Relaxed surfaces of Er3PdCu (R3)

Miller indices refer to the conventional cell with roughly a = 8.6 Å, c = 16.1 Å. A slab's termination, or an adsorbate's site, needn't be the most stable one. Unless it was free, the lattice is the bulk crystal's, which may come from another functional.

A (10-11) slab (6 Cu, 18 Er and 6 Pd atoms), relaxed in r2SCAN with the first 12 atoms held:
30
Lattice="7.3273 0 0 -2.27 6.9668 0 0 0 27.6426" pbc="T T F"
Cu 3.683 0.672 11.486
Er 4.009 6.32 11.615
Er 0.334 5.077 11.837
Er 5.295 2.657 12.747
Er 1.398 1.558 13.097
Pd 2.887 4.243 13.233
Cu 0.415 3.969 14.409
Er 1.902 6.671 14.536
Er 5.348 5.591 14.888
Er 2.952 3.176 15.818
Er 6.631 1.911 16.039
Pd 1.917 0.602 16.168
Cu 2.765 2.419 7.842
Er 4.057 5.011 7.921
Er 0.4 3.986 8.296
Er 5.204 1.526 9.007
Er 1.562 0.293 9.401
Pd 1.952 5.925 9.494
Cu 5.591 4.356 10.018
Er 2.83 3.278 10.49
Pd -0.021 2.295 10.664
Cu 3.33 5.99 16.967
Er 0.482 4.973 17.14
Pd 5.036 3.896 17.643
Cu 1.399 2.345 18.126
Er 4.01 0.948 18.316
Er -1.864 6.745 18.654
Er 2.872 4.343 19.322
Er -0.684 3.253 19.706
Pd 0.507 5.805 19.862

A (10-11) slab (12 Cu, 36 Er and 12 Pd atoms), relaxed in r2SCAN with the first 20 atoms held:
60
Lattice="7.3273 0 0 -2.7872 13.9337 0 0 0 28.8183" pbc="T T F"
Er 3.156 1.109 12.747
Er 5.426 8.076 12.747
Er 3.318 5.155 13.097
Er -1.739 12.122 13.097
Pd 5.41 2.908 13.233
Pd 0.353 9.875 13.233
Cu 5.915 5.342 14.409
Cu 0.857 12.309 14.409
Er 0.696 3.092 14.536
Er 2.966 10.059 14.536
Er 5.93 0.15 14.888
Er 0.872 7.117 14.888
Er 4.376 3.176 15.818
Er -0.682 10.143 15.818
Er 2.032 0.07 16.039
Er 4.302 7.037 16.039
Pd 2.248 4.958 16.168
Pd 4.518 11.924 16.168
Cu 6.912 1.995 16.921
Cu 1.855 8.962 16.921
Cu -1.306 10.545 7.839
Er 0.727 8.511 7.912
Er 5.84 1.5 8.01
Er 5.923 5.372 8.329
Er 0.902 12.323 8.307
Er 2.162 1.564 9.025
Er 4.405 8.51 8.986
Er 2.075 5.375 9.381
Er 4.375 12.334 9.397
Pd -0.019 3.286 9.483
Pd 2.256 10.23 9.498
Cu -0.335 7.257 10.02
Cu 4.67 0.324 10.051
Er 4.531 3.262 10.532
Er -0.516 10.208 10.496
Pd 4.453 6.26 10.627
Pd -0.6 13.241 10.669
Cu 1.81 3.255 11.46
Cu 4.066 10.204 11.476
Er 7.063 1.186 11.597
Er 2.011 8.148 11.605
Er 1.945 12.049 11.841
Er -0.319 5.093 11.851
Er -0.483 4.972 17.118
Er 1.76 11.929 17.167
Pd -0.666 7.978 17.542
Pd 4.388 1.006 17.672
Cu 4.077 4.913 18.115
Cu -0.985 11.865 18.148
Er 4.189 9.863 18.294
Er 1.909 2.899 18.354
Er 1.934 6.71 18.597
Er 4.194 13.647 18.604
Er 5.564 2.925 19.332
Er 0.476 9.757 19.427
Er 5.582 6.698 19.679
Er 0.498 13.593 19.72
Pd 0.321 4.844 19.893
Pd 2.571 11.686 19.851
Cu 0.696 7.275 20.987

A (0001) slab (6 Cu, 18 Er and 6 Pd atoms), relaxed in r2SCAN with the first 14 atoms held:
30
Lattice="8.6089 0 0 -4.3044 7.4555 0 0 0 24.8385" pbc="T T F"
Er 0 0 10.985
Cu 0.849 2.636 11.412
Cu -2.446 5.402 11.412
Cu 1.597 6.873 11.412
Er 3.348 0.62 11.815
Er 6.398 2.59 11.815
Er 3.167 4.246 11.815
Er 0 4.97 13.024
Er 0.942 1.859 14.239
Er -3.165 5.71 14.239
Er 2.223 7.342 14.239
Pd -1.613 3.086 14.634
Pd 2.438 4.515 14.634
Pd -0.825 7.309 14.634
Er 0 0 7.652
Er 5.434 0.665 9.041
Er 2.164 2.416 9.041
Er 5.315 4.374 9.041
Pd -0.802 2.241 9.191
Pd 2.765 5.64 9.191
Pd -1.962 7.03 9.191
Er 0 4.97 9.712
Er 4.304 2.485 15.279
Er 0 4.97 16.266
Cu 5.271 0.072 16.747
Cu 1.731 2.855 16.747
Cu 5.911 4.529 16.747
Er 2.12 0.061 17.075
Er 7.496 1.805 17.075
Er 3.297 5.59 17.075

A (3-1-21) slab (12 Cu, 36 Er and 12 Pd atoms), relaxed in r2SCAN with the first 30 atoms held:
60
Lattice="7.3273 0 0 0.5172 16.9884 0 0 0 25.154" pbc="T T F"
Cu 5.953 2.22 10.416
Cu 3.289 15.62 10.52
Pd 5.157 6.192 10.595
Er 2.952 12.633 10.615
Er 0.238 4.543 10.781
Er 4.172 8.937 10.823
Er 1.222 1.062 11.06
Er 0.522 14.803 11.183
Er 6.631 11.561 11.322
Er 3.668 3.674 11.54
Er 0.29 8.088 11.576
Er 4.874 0.01 11.758
Cu 2.685 6.408 11.783
Pd 5.079 13.988 11.823
Pd 1.917 10.411 11.962
Cu 1.413 12.819 13.192
Cu 5.559 9.23 13.296
Er 5.222 6.243 13.391
Pd 0.616 16.79 13.371
Er 6.442 2.547 13.599
Er 3.025 15.141 13.557
Er 4.009 11.66 13.836
Er 2.792 8.413 13.959
Er 1.574 5.171 14.098
Er 6.455 14.273 14.316
Er 2.56 1.698 14.352
Er 0.334 10.608 14.534
Cu 4.956 0.018 14.559
Pd 7.349 7.598 14.599
Pd 4.187 4.021 14.738
Er 0.203 1.917 7.86
Cu 0.386 4.785 8.008
Cu 3.832 8.661 8.034
Pd 3.051 12.654 7.951
Er 5.306 11.011 8.115
Er 1.793 15.208 8.174
Er 6.328 7.394 8.413
Er 5.003 4.174 8.468
Er 3.854 0.938 8.746
Er 1.533 10.111 8.85
Cu 0.413 12.747 8.948
Er 5.343 14.43 8.882
Er 2.542 6.424 9.044
Pd 2.27 3.28 9.074
Pd 6.992 16.781 9.237
Cu 3.675 6.44 15.901
Cu 0.479 2.874 16.053
Er 0.74 16.81 16.132
Er 5.273 8.777 16.232
Pd 2.871 10.452 16.19
Er 1.766 13.13 16.266
Er 6.305 5.303 16.395
Er 5.105 2.067 16.687
Er 4.318 15.839 16.711
Er 1.559 7.93 16.959
Er 5.302 12.216 16.981
Pd 2.438 1.425 17.125
Pd 6.785 14.534 17.119
Er 2.537 4.305 17.232
Cu 7.641 10.536 17.187

A (10-10) slab (15 Cu, 45 Er and 15 Pd atoms), relaxed in r2SCAN with the first 23 atoms held:
75
Lattice="8.6089 0 0 0 16.1515 0 0 0 26.6845" pbc="T T F"
Cu 6.75 9.15 11.282
Pd 1.613 6.988 11.451
Er 0.956 14.936 11.469
Er 7.47 11.976 11.589
Er 5.442 4.168 12.61
Er 3.362 1.209 12.709
Cu 2.707 9.15 12.752
Pd 6.171 6.988 12.88
Er 2.082 11.976 13.221
Pd 5.129 12.372 13.189
Er 0 2.071 13.335
Er 0 5.378 13.335
Er 0 8.723 13.335
Er 6.515 14.936 13.44
Cu 3.456 14.534 13.486
Cu 2.446 3.766 13.767
Pd 5.918 1.604 13.936
Er 5.26 9.552 13.954
Er 3.165 6.592 14.074
Er 1.138 14.936 15.096
Cu 7.012 3.766 15.237
Er 7.666 11.976 15.194
Pd 1.866 1.604 15.365
Er 5.429 14.929 7.834
Pd 6.13 1.578 8.024
Er 3.407 11.832 7.999
Er 0.077 0.069 8.325
Cu 2.438 3.69 8.26
Er 8.333 3.458 8.386
Er 2.244 6.512 8.433
Pd 5.322 6.913 8.402
Er 8.562 12.878 8.402
Er 6.475 9.586 8.559
Cu 3.689 9.016 8.684
Cu 2.464 14.503 8.659
Pd 5.908 12.36 9
Er 5.094 4.191 9.087
Er 3.245 1.132 9.238
Cu 7.068 14.587 10.144
Er 7.612 6.558 10.242
Er 1.206 9.581 10.197
Pd 1.827 12.376 10.331
Pd 0.789 1.622 10.569
Er 6.413 1.205 10.697
Er 4.279 14.068 10.839
Er 4.323 7.409 10.878
Er 4.331 10.739 10.944
Cu 7.689 3.792 10.988
Er 2.108 4.129 10.961
Er 6.438 6.617 15.705
Pd 0.864 6.986 15.713
Er 4.289 16.148 15.726
Er 4.298 3.342 15.771
Er 4.356 12.849 15.826
Er 2.226 9.548 15.938
Cu 7.82 9.158 16.059
Cu 6.792 14.55 16.267
Er 1.003 4.197 16.394
Er 7.389 1.152 16.519
Pd 1.6 12.33 16.608
Er 5.436 9.583 17.454
Er 3.455 6.579 17.56
Cu 2.783 14.537 17.667
Pd 6.223 12.421 17.948
Pd 4.907 1.724 18.004
Er 2.144 1.097 18.099
Er 6.366 4.239 18.229
Er 0.08 14.122 18.214
Cu 3.288 3.811 18.265
Er 0.116 7.398 18.286
Er 8.565 10.769 18.34
Pd 6.031 6.993 18.49
Cu 2.486 9.219 18.607
Er 5.279 15.07 18.659
Er 3.304 12.016 18.879

A (11-20) slab (18 Cu, 54 Er and 18 Pd atoms), relaxed in r2SCAN with the first 36 atoms held:
90
Lattice="11.305 0 0 3.6131 14.2023 0 0 0 28.1933" pbc="T T F"
Er 8.146 0.614 11.944
Er 6.553 3.556 11.944
Er 4.978 6.464 11.944
Er 9.953 7.716 11.944
Er 8.359 10.657 11.944
Er 6.784 13.565 11.944
Cu 7.838 6.085 12.793
Cu 9.644 13.186 12.793
Er 9.867 3.969 12.887
Er 11.673 11.07 12.887
Er 1.732 5.686 13.084
Er 3.539 12.787 13.084
Cu 4.113 4.067 13.542
Cu 5.919 11.168 13.542
Cu 10.155 1.217 13.803
Cu 11.961 8.318 13.803
Er 1.514 2.202 14.038
Er 3.321 9.303 14.038
Er 5.046 1.358 14.167
Er 6.853 8.459 14.167
Pd 7.72 2.357 14.383
Pd 9.526 9.458 14.383
Pd 4.227 6.588 14.636
Pd 6.034 13.689 14.636
Er 6.614 4.964 15.111
Er 8.421 12.065 15.111
Er 9.803 6.691 15.293
Er 11.609 13.792 15.293
Pd 11.819 4.576 15.424
Pd 13.625 11.678 15.424
Er 11.302 0.005 16.249
Er 9.727 2.913 16.249
Er 3.397 4.165 16.249
Er 13.109 7.107 16.249
Er 11.534 10.015 16.249
Er 5.203 11.266 16.249
Er 3.387 4.389 7.744
Er 5.216 11.277 7.814
Er 12.74 7.832 7.921
Er 5.091 7.574 8.701
Er 3.275 0.375 8.802
Cu 1.593 2.58 8.756
Cu 3.3 9.62 8.824
Er 6.459 2.355 8.896
Er 8.474 9.391 8.86
Cu 8.686 0.423 9.324
Cu 10.466 7.415 9.307
Cu 7.26 11.855 9.513
Cu 5.354 4.83 9.551
Er 8.073 5.7 9.793
Pd 2.833 6.123 9.76
Er 9.963 12.756 9.837
Er 11.583 4.871 9.874
Er 13.432 11.95 9.863
Pd 4.788 12.945 10.039
Pd 10.96 9.983 10.117
Pd 8.942 2.938 10.279
Er 11.323 1.255 10.689
Er 3.259 3.189 10.916
Pd 7.111 8.107 10.938
Pd 5.29 0.956 10.962
Er 13.221 8.53 11.008
Er 5.081 10.248 11.032
Er 3.299 0.423 17.185
Cu 1.264 2.56 17.238
Er 5.13 7.465 17.24
Cu 3.124 9.647 17.207
Er 6.456 2.098 17.262
Er 8.301 9.4 17.521
Cu 8.777 0.575 17.948
Cu 10.659 7.698 17.911
Cu 7.173 11.93 18.139
Cu 5.496 4.573 18.311
Er 8.045 5.758 18.346
Er 11.575 4.949 18.42
Er 13.356 12.018 18.381
Er 9.842 12.861 18.363
Pd 3.003 5.888 18.654
Pd 4.745 13.024 18.719
Pd 9.051 3.141 18.862
Pd 10.942 10.262 18.851
Er 11.221 1.35 19.331
Er 13.116 8.405 19.285
Er 5.127 10.237 19.364
Pd 5.058 0.988 19.459
Er 3.308 3.116 19.456
Pd 6.82 8.033 19.491
Er 6.831 2.983 20.383
Er 6.753 13.542 20.44
Er 4.987 6.29 20.455

A (2-1-16) slab (15 Cu, 45 Er and 15 Pd atoms), relaxed in r2SCAN with the first 23 atoms held:
75
Lattice="11.305 0 0 -4.7492 13.3926 0 0 0 25.485" pbc="T T F"
Er 5.123 10.504 10.87
Cu 0.014 10.893 10.91
Er 3.688 7.192 10.974
Er 2.023 12.845 10.998
Pd 2.449 1.731 12.247
Er -1.194 5.429 12.208
Er -4.307 13.176 12.205
Er 8.655 2.104 12.304
Er 6.858 7.837 12.578
Pd 4.906 5.23 12.665
Cu 1.307 7.18 12.657
Er -1.133 8.856 12.726
Pd -3.557 10.549 12.799
Cu 4.137 12.458 12.796
Er 2.173 9.887 12.873
Er 5.123 2.203 13.152
Cu 0.014 2.592 13.192
Er 2.023 4.544 13.28
Er -1.062 12.284 13.257
Er 6.998 4.875 14.487
Pd -2.3 6.822 14.529
Er 5.361 10.52 14.49
Er 3.905 7.196 14.587
Er 5.047 2.889 7.723
Pd 7.146 4.812 7.891
Er 3.691 8.594 7.945
Er 2.102 5.146 7.993
Er 0.23 11.122 8.147
Er 3.698 12.108 8.095
Pd -1.66 8.553 8.226
Cu 6.083 10.471 8.302
Pd 6.15 0.343 8.355
Cu 2.253 2.304 8.44
Cu 4.722 5.857 8.534
Er 6.939 7.721 8.452
Er -4.244 13.264 8.491
Er -1.532 5.583 8.651
Er 8.359 2.24 8.797
Pd 2.434 10.126 9.814
Er 0.47 8.133 9.924
Er 3.639 0.388 10.037
Er -2.703 10.409 10.069
Pd 9.683 0.164 10.251
Cu 6.04 2.147 10.377
Er 0.255 2.841 10.362
Er 3.623 3.772 10.508
Pd 1.097 5.513 10.472
Cu -2.483 7.414 10.508
Er 6.889 4.867 10.581
Er 2.136 12.848 14.822
Er 10.128 0.556 14.943
Cu -3.408 12.214 14.926
Pd 0.23 10.271 14.966
Er 2.191 1.478 15.097
Pd 7.705 2.179 15.102
Cu 4.115 4.132 15.186
Er -1.144 3.934 15.421
Er 0.457 7.24 15.385
Cu 6.589 7.61 15.556
Er -2.765 9.613 15.552
Er 5.385 2.087 16.695
Er -0.755 12.136 16.773
Er 2.15 9.964 16.916
Pd 4.349 11.846 16.88
Pd 0.175 1.989 17.035
Er 1.989 4.406 17.006
Cu 7.613 3.997 17.106
Pd 2.973 7.223 17.148
Er 8.695 6.647 17.287
Cu -0.665 9.09 17.265
Er 5.3 5.608 17.373
Er -4.331 12.555 17.444
Er 5.403 9.062 17.487
Cu 1.938 12.891 17.523
Er 8.756 1.466 17.775

A (21-34) slab (15 Cu, 45 Er and 15 Pd atoms), relaxed in r2SCAN with the first 21 atoms held:
75
Lattice="7.3273 0 0 2.7872 20.408 0 0 0 25.8161" pbc="T T F"
Er 2.952 3.984 11.017
Er 1.902 7.706 10.967
Pd 7.944 12.42 11.244
Cu 5.473 11.771 12.262
Er 4.185 16.505 12.535
Er 3.121 20.243 12.513
Er 8.082 17.658 12.569
Er 4.009 1.081 12.717
Pd 5.079 4.156 12.824
Pd 6.974 8.012 12.804
Er 7.849 5.189 12.91
Cu 1.413 2.368 13.033
Cu 3.289 6.239 12.979
Er 4.361 9.29 13.117
Er 8.009 10.557 13.328
Er 3.078 13.144 13.252
Er 6.959 14.278 13.277
Pd 5.674 18.993 13.554
Cu 3.203 18.344 14.573
Er 6.455 2.669 14.846
Er 5.391 6.407 14.824
Er 7.679 7.216 7.907
Cu 5.544 19.053 7.941
Er 1.274 3.632 8.074
Er 7.871 12.223 8.124
Er 5.174 4.768 8.17
Er 3.989 8.457 8.22
Pd 4.989 11.365 8.305
Cu 3.293 13.399 8.434
Pd 7.018 14.941 8.415
Cu 1.433 9.583 8.694
Er 4.438 16.377 8.662
Er 7.918 17.611 8.708
Er 4.051 1.186 8.828
Er 3.089 20.4 8.805
Pd 2.789 5.968 8.909
Cu 7.569 5.323 9.901
Er 6.412 9.925 10.238
Er 5.453 13.502 10.198
Er 3.031 11.122 10.325
Pd 1.828 1.539 10.4
Er 9.077 14.8 10.395
Pd 2.766 17.906 10.39
Er 5.574 18.979 10.616
Cu 8.321 20.021 10.579
Cu 6.458 16.146 10.729
Er 6.569 2.743 10.803
Er 5.287 6.656 10.985
Er 3.083 3.732 14.824
Er 1.797 7.665 15.043
Pd 4.727 14.639 15.141
Er 5.583 11.821 15.174
Cu 6.552 8.897 15.341
Pd 2.809 10.81 15.267
Cu 8.375 12.913 15.395
Er 9.38 15.984 15.434
Er 8.148 19.661 15.476
Er 1.888 0.433 15.594
Er 5.687 17.268 15.654
Pd 0.786 5.063 15.948
Cu 5.549 4.435 16.898
Er 4.345 9.249 16.99
Er 8.007 10.43 17.044
Er 3.239 13.133 17.112
Pd 6.895 0.827 17.18
Er 6.788 14.356 17.217
Pd 7.871 17.333 17.359
Cu 4.12 15.847 17.455
Cu 6.166 19.352 17.53
Er 4.382 1.944 17.594
Er 3.225 5.677 17.634
Er 7.023 6.801 17.728
Er 3.149 18.495 17.719
Er 0.627 3.203 17.944
Pd 5.607 11.744 17.892

A (01-15) slab (12 Cu, 36 Er and 12 Pd atoms), relaxed in r2SCAN with the first 24 atoms held:
60
Lattice="8.6089 0 0 4.3044 13.5421 0 0 0 26.6433" pbc="T T F"
Er 11.776 11.974 11.433
Pd 6.996 5.33 11.517
Er 9.551 4.047 11.642
Cu 9.458 10.337 11.704
Er 6.398 10.455 12.091
Er 4.304 4.964 12.184
Er 8.609 13.12 12.254
Er 6.527 2.237 12.426
Er 8.609 7.749 12.36
Pd 3.479 2.364 12.802
Er 3.348 8.647 12.875
Cu 5.902 7.384 12.984
Er 1.139 0.739 13.075
Cu 10.467 6.035 13.568
Pd 11.047 13.343 13.913
Er 7.471 5.133 14.397
Pd 6.996 12.031 14.481
Er 9.551 10.748 14.606
Cu 5.153 3.496 14.668
Er 2.094 3.614 15.055
Er 4.304 11.665 15.148
Er 4.304 6.279 15.218
Er 4.304 0.908 15.324
Er 6.527 8.938 15.39
Cu 5.825 6.134 7.957
Pd 6.547 13.422 8.067
Er 3.18 5.273 8.711
Er 5.336 10.918 8.745
Pd 11.368 11.958 8.744
Cu 9.451 3.626 8.963
Er 8.554 0.87 9.185
Er 8.465 6.475 9.159
Er 8.6 11.953 9.216
Er 6.38 3.752 9.364
Er 10.803 9.183 9.57
Pd 7.809 9.252 9.844
Er 3.22 1.868 9.982
Cu 5.889 0.712 10.051
Er 5.437 7.609 10.241
Cu 6.131 12.879 10.607
Pd 2.379 6.68 10.866
Pd 3.499 9.029 15.811
Er 7.703 1.783 15.9
Cu 1.601 0.468 16.003
Er 9.76 7.409 15.997
Cu 10.558 12.719 16.537
Pd 6.718 6.507 17.016
Er 7.464 11.829 17.204
Er 5.295 3.879 17.416
Pd 2.656 5.12 17.483
Cu 5.175 10.168 17.675
Er 10.717 10.295 17.893
Er 2.121 2.144 18.062
Er 8.571 4.935 18.229
Er 4.313 7.487 18.248
Er 4.403 12.902 18.36
Pd 7.759 2.171 18.576
Er 7.662 8.677 18.581
Er 5.464 0.488 18.718
Cu 10.155 7.365 18.671
